Relaxed point defects in CaSnSiO5 (C2/c)

Each is one defect in a periodic cell, named by the atoms that it adds and removes. Nearby atoms may have rearranged, and its site needn't be the most stable one. Unless it was free, the lattice is the bulk crystal's, which may come from another functional.

One O vacancy (Ca10O49Si10Sn10), relaxed in r2SCAN:
79
Lattice="6.1976 4.4513 -6.5851 7.1944 4.4513 6.569 17.2383 0 6.5569" pbc="T T T"
O 6.087 3.864 -3.769
Sn 8.026 4.478 -3.082
O 10.009 5.011 -2.645
O 14.1 5.26 -1.674
Si 10.787 6.087 -1.691
Ca 10.72 3.014 -1.542
O 6.33 2.477 -0.851
O 1.399 0.585 -0.595
O 18.199 5.028 -0.63
O 11.513 5.106 -0.603
Sn 6.806 4.486 -0.242
Sn 20.116 4.444 -0.057
Sn 13.401 4.506 -0.001
O 8.738 3.88 0.503
O 15.318 3.936 0.553
O 10.44 1.884 0.819
O 20.442 6.367 0.774
O 3.695 1.886 0.915
O 13.748 6.355 0.913
Ca 6.028 1.514 1.526
O 6.108 3.771 1.503
Si 9.363 2.837 1.606
Si 16.057 2.876 1.551
O 12.634 3.686 1.619
O 19.4 3.672 1.605
Ca 22.729 5.899 1.602
Si 19.372 7.305 1.609
Ca 15.967 5.981 1.747
Si 12.643 7.29 1.677
O 15.897 8.223 1.736
Ca 9.227 5.905 1.785
O 8.262 1.9 2.387
O 14.993 1.913 2.35
O 18.288 6.364 2.404
O 11.56 6.337 2.472
O 24.988 6.431 2.579
O 16.774 3.85 2.657
O 20.104 8.321 2.662
O 10.01 3.82 2.75
Sn 18.672 4.487 3.238
Sn 8.612 0.005 3.271
Sn 11.947 4.429 3.305
O 13.893 4.989 3.842
O 20.584 5.098 3.791
O 10.518 0.612 3.891
O 5.649 2.544 4.017
O 12.333 2.555 4.142
O 19.052 2.584 4.11
O 15.682 6.932 4.124
O 22.417 7.011 4.113
Ca 8.013 3.021 4.758
Ca 21.349 2.991 4.802
O 14.698 0.738 4.877
Si 17.97 1.629 4.895
Ca 14.612 2.949 4.9
O 17.967 5.231 4.912
Si 14.602 5.991 4.919
Si 21.3 6.083 4.881
Ca 24.66 7.509 4.894
Si 11.252 1.626 4.951
O 11.219 5.211 4.96
O 26.914 7.029 5.625
O 16.877 2.548 5.697
O 20.248 7.021 5.724
O 10.183 2.552 5.79
O 22.032 5.031 5.896
O 15.311 4.985 5.993
Sn 17.249 4.43 6.552
Sn 10.497 4.462 6.649
O 29.207 8.308 7.146
O 19.146 3.826 7.156
O 12.43 3.88 7.163
O 24.322 6.437 7.226
Ca 19.947 5.917 8.082
O 16.539 3.666 8.208
Si 19.869 2.849 8.256
O 20.631 3.921 9.228
Sn 22.572 4.465 9.737
O 24.507 5.096 10.32
